Relaxed structures from a DFT study of these cases:
- Ti in place of one Nb atom 0.7 Å below the Si-terminated NbSi2(10-12) surface
- Ti in place of one Nb atom 1.2 Å below the Si-terminated NbSi2(10-12) surface
- Ti in place of one Nb atom 3.3 Å below the Si-terminated NbSi2(10-12) surface
- Ti in place of one Nb atom 4.1 Å below the Si-terminated NbSi2(10-12) surface

They can include metastable forms, forms that only their symmetry keeps from distorting, and reference structures, such as a clean host or a free molecule. Many lattices were held, and may come from another functional. Learned potentials proposed many of the starting structures, and made any amorphous part.

A slab (23 Nb, 52 Si and 1 Ti atoms), relaxed in rev-vdW-DF2 with the first 24 atoms held:
76
Lattice="9.6135 0 0 0 10.6258 0 0 0 23.9" pbc="T T F"
Si 1.15 6.619 5.537
Si 5.957 6.619 5.537
Si 3.553 10.208 5.5
Si 8.36 10.208 5.5
Si 2.403 2.51 5.987
Si 7.21 2.51 5.987
Si 3.657 5.579 6.362
Si 8.464 5.579 6.362
Nb 1.202 9.098 6.381
Nb 6.008 9.098 6.381
Nb 0 1.47 6.812
Nb 4.807 1.47 6.812
Nb 1.202 4.468 7.243
Nb 6.008 4.468 7.243
Si 3.657 7.987 7.262
Si 8.464 7.987 7.262
Si 2.403 0.43 7.637
Si 7.21 0.43 7.637
Si 3.553 3.358 8.124
Si 8.36 3.358 8.124
Si 1.15 6.947 8.087
Si 5.957 6.947 8.087
Si 0 9.874 8.573
Si 4.807 9.874 8.573
Si 1.251 2.303 8.93
Si 6.058 2.304 8.931
Nb 3.593 5.831 8.977
Nb 8.399 5.832 8.975
Nb 2.392 8.822 9.413
Nb 7.199 8.822 9.414
Nb 3.598 1.198 9.835
Nb 8.406 1.198 9.833
Si 1.248 4.711 9.83
Si 6.049 4.713 9.829
Si 4.794 7.797 10.224
Si 9.602 7.796 10.219
Si 1.136 0.09 10.724
Si 5.941 0.093 10.723
Si 3.553 3.691 10.698
Si 8.367 3.691 10.695
Si 2.388 6.617 11.156
Si 7.196 6.62 11.157
Nb 1.204 2.578 11.546
Nb 6.013 2.581 11.55
Si 3.65 9.688 11.562
Si 8.458 9.689 11.561
Nb 0.01 5.603 11.978
Nb 4.812 5.596 11.983
Si 3.665 1.476 12.438
Si 8.467 1.471 12.434
Nb 1.178 8.562 12.409
Nb 5.987 8.573 12.408
Si 2.395 4.536 12.831
Si 7.2 4.554 12.795
Si 1.181 0.39 13.342
Si 5.992 0.395 13.342
Si 3.534 7.458 13.287
Si 8.328 7.453 13.277
Si 9.609 3.339 13.779
Si 4.786 3.375 13.769
Nb 3.574 9.927 14.137
Nb 8.379 9.921 14.138
Si 1.207 6.47 14.298
Si 5.972 6.488 14.31
Nb 2.397 2.347 14.509
Nb 7.205 2.361 14.499
Nb 8.409 5.3 14.936
Ti 3.605 5.308 14.97
Si 1.201 8.954 15.042
Si 5.987 8.97 15.033
Si 0.041 1.333 15.297
Si 4.844 1.355 15.285
Si 1.175 4.389 15.67
Si 5.97 4.388 15.673
Si 3.853 7.728 15.679
Si 8.691 7.738 15.667

A slab (23 Nb, 52 Si and 1 Ti atoms), relaxed in rev-vdW-DF2 with the first 24 atoms held:
76
Lattice="9.6135 0 0 0 10.6258 0 0 0 23.9" pbc="T T F"
Si 1.15 6.619 5.537
Si 5.957 6.619 5.537
Si 3.553 10.208 5.5
Si 8.36 10.208 5.5
Si 2.403 2.51 5.987
Si 7.21 2.51 5.987
Si 3.657 5.579 6.362
Si 8.464 5.579 6.362
Nb 1.202 9.098 6.381
Nb 6.008 9.098 6.381
Nb 0 1.47 6.812
Nb 4.807 1.47 6.812
Nb 1.202 4.468 7.243
Nb 6.008 4.468 7.243
Si 3.657 7.987 7.262
Si 8.464 7.987 7.262
Si 2.403 0.43 7.637
Si 7.21 0.43 7.637
Si 3.553 3.358 8.124
Si 8.36 3.358 8.124
Si 1.15 6.947 8.087
Si 5.957 6.947 8.087
Si 0 9.874 8.573
Si 4.807 9.874 8.573
Si 1.25 2.302 8.932
Si 6.056 2.304 8.931
Nb 3.593 5.832 8.975
Nb 8.401 5.831 8.974
Nb 2.391 8.823 9.412
Nb 7.197 8.824 9.412
Nb 3.6 1.199 9.836
Nb 8.404 1.198 9.834
Si 1.244 4.713 9.829
Si 6.052 4.714 9.826
Si 4.793 7.796 10.22
Si 9.602 7.798 10.221
Si 1.133 0.09 10.728
Si 5.938 0.091 10.723
Si 3.554 3.691 10.699
Si 8.363 3.69 10.696
Si 2.385 6.614 11.161
Si 7.192 6.618 11.154
Nb 1.209 2.579 11.547
Nb 6.006 2.58 11.548
Si 3.652 9.692 11.56
Si 8.461 9.692 11.561
Nb 0.001 5.604 11.972
Nb 4.812 5.603 11.971
Si 8.469 1.48 12.431
Nb 1.176 8.572 12.412
Nb 5.984 8.567 12.412
Si 3.629 1.484 12.45
Si 7.194 4.548 12.798
Si 2.386 4.558 12.807
Si 5.997 0.389 13.327
Si 3.525 7.449 13.28
Si 8.331 7.456 13.277
Si 1.203 0.403 13.353
Si 0.018 3.332 13.792
Si 4.78 3.324 13.793
Nb 3.575 9.92 14.135
Nb 8.379 9.925 14.139
Si 1.179 6.468 14.3
Si 5.988 6.472 14.301
Ti 2.404 2.352 14.526
Nb 7.209 2.35 14.496
Nb 3.601 5.302 14.948
Nb 8.414 5.296 14.937
Si 1.206 8.95 15.04
Si 6.013 8.961 15.044
Si 0.057 1.339 15.296
Si 4.868 1.299 15.287
Si 1.175 4.392 15.697
Si 5.978 4.391 15.686
Si 3.912 7.734 15.677
Si 8.71 7.733 15.671

A slab (23 Nb, 52 Si and 1 Ti atoms), relaxed in rev-vdW-DF2 with the first 24 atoms held:
76
Lattice="9.6135 0 0 0 10.6258 0 0 0 23.9" pbc="T T F"
Si 1.15 6.619 5.537
Si 5.957 6.619 5.537
Si 3.553 10.208 5.5
Si 8.36 10.208 5.5
Si 2.403 2.51 5.987
Si 7.21 2.51 5.987
Si 3.657 5.579 6.362
Si 8.464 5.579 6.362
Nb 1.202 9.098 6.381
Nb 6.008 9.098 6.381
Nb 0 1.47 6.812
Nb 4.807 1.47 6.812
Nb 1.202 4.468 7.243
Nb 6.008 4.468 7.243
Si 3.657 7.987 7.262
Si 8.464 7.987 7.262
Si 2.403 0.43 7.637
Si 7.21 0.43 7.637
Si 3.553 3.358 8.124
Si 8.36 3.358 8.124
Si 1.15 6.947 8.087
Si 5.957 6.947 8.087
Si 0 9.874 8.573
Si 4.807 9.874 8.573
Si 1.248 2.299 8.934
Si 6.058 2.306 8.931
Nb 3.593 5.832 8.977
Nb 8.4 5.832 8.973
Nb 2.391 8.823 9.412
Nb 7.198 8.824 9.411
Nb 3.599 1.2 9.834
Nb 8.409 1.197 9.838
Si 1.247 4.712 9.828
Si 6.051 4.716 9.827
Si 4.792 7.8 10.219
Si 9.611 7.789 10.24
Si 1.13 0.073 10.74
Si 5.94 0.09 10.727
Si 3.553 3.691 10.696
Si 8.362 3.692 10.695
Si 2.37 6.645 11.149
Si 7.189 6.618 11.152
Nb 1.201 2.577 11.549
Nb 6.009 2.583 11.548
Si 3.643 9.689 11.557
Si 8.478 9.682 11.562
Nb 0 5.61 11.964
Nb 4.804 5.605 11.97
Si 3.657 1.474 12.435
Si 8.459 1.473 12.441
Ti 1.174 8.563 12.403
Nb 5.979 8.567 12.411
Si 2.38 4.55 12.794
Si 7.189 4.56 12.798
Si 5.987 0.389 13.34
Si 3.5 7.459 13.27
Si 8.334 7.458 13.272
Si 1.18 0.362 13.352
Si 4.795 3.344 13.783
Si 9.601 3.347 13.781
Nb 3.562 9.922 14.128
Nb 8.373 9.923 14.135
Si 1.172 6.478 14.279
Si 5.983 6.48 14.292
Nb 2.391 2.345 14.499
Nb 7.2 2.35 14.51
Nb 3.597 5.311 14.929
Nb 8.402 5.306 14.943
Si 1.205 8.924 14.996
Si 6.014 8.959 15.047
Si 0.034 1.346 15.285
Si 4.843 1.325 15.29
Si 1.171 4.404 15.677
Si 5.973 4.404 15.683
Si 3.917 7.74 15.665
Si 8.692 7.744 15.666

A slab (23 Nb, 52 Si and 1 Ti atoms), relaxed in rev-vdW-DF2 with the first 24 atoms held:
76
Lattice="9.6135 0 0 0 10.6258 0 0 0 23.9" pbc="T T F"
Si 1.15 6.619 5.537
Si 5.957 6.619 5.537
Si 3.553 10.208 5.5
Si 8.36 10.208 5.5
Si 2.403 2.51 5.987
Si 7.21 2.51 5.987
Si 3.657 5.579 6.362
Si 8.464 5.579 6.362
Nb 1.202 9.098 6.381
Nb 6.008 9.098 6.381
Nb 0 1.47 6.812
Nb 4.807 1.47 6.812
Nb 1.202 4.468 7.243
Nb 6.008 4.468 7.243
Si 3.657 7.987 7.262
Si 8.464 7.987 7.262
Si 2.403 0.43 7.637
Si 7.21 0.43 7.637
Si 3.553 3.358 8.124
Si 8.36 3.358 8.124
Si 1.15 6.947 8.087
Si 5.957 6.947 8.087
Si 0 9.874 8.573
Si 4.807 9.874 8.573
Si 6.056 2.305 8.93
Si 1.233 2.295 8.957
Nb 3.592 5.828 8.976
Nb 8.402 5.833 8.973
Nb 2.39 8.825 9.412
Nb 7.196 8.822 9.409
Nb 3.598 1.196 9.835
Nb 8.41 1.202 9.832
Si 1.251 4.691 9.839
Si 6.054 4.71 9.828
Si 4.793 7.797 10.22
Si 9.604 7.799 10.219
Si 1.148 0.119 10.717
Si 5.945 0.095 10.722
Si 3.535 3.688 10.701
Si 8.367 3.693 10.692
Si 7.189 6.618 11.15
Si 2.382 6.62 11.153
Ti 1.215 2.582 11.548
Nb 6.016 2.583 11.551
Si 3.653 9.694 11.558
Si 8.458 9.694 11.55
Nb 0.004 5.605 11.971
Nb 4.808 5.604 11.971
Si 3.662 1.48 12.435
Si 8.495 1.487 12.428
Nb 1.18 8.577 12.407
Nb 5.988 8.57 12.407
Si 2.376 4.529 12.797
Si 7.197 4.557 12.796
Si 1.192 0.41 13.32
Si 5.995 0.398 13.331
Si 3.526 7.457 13.274
Si 8.336 7.458 13.272
Si 4.806 3.35 13.779
Si 0.011 3.361 13.755
Nb 3.578 9.926 14.135
Nb 8.384 9.932 14.122
Si 1.191 6.482 14.29
Si 5.994 6.479 14.294
Nb 2.405 2.353 14.504
Nb 7.217 2.352 14.5
Nb 3.608 5.31 14.935
Nb 8.418 5.31 14.936
Si 1.21 8.989 15.037
Si 6.025 8.97 15.039
Si 0.051 1.335 15.28
Si 4.857 1.336 15.285
Si 1.176 4.403 15.683
Si 5.987 4.398 15.683
Si 3.925 7.742 15.666
Si 8.737 7.747 15.664
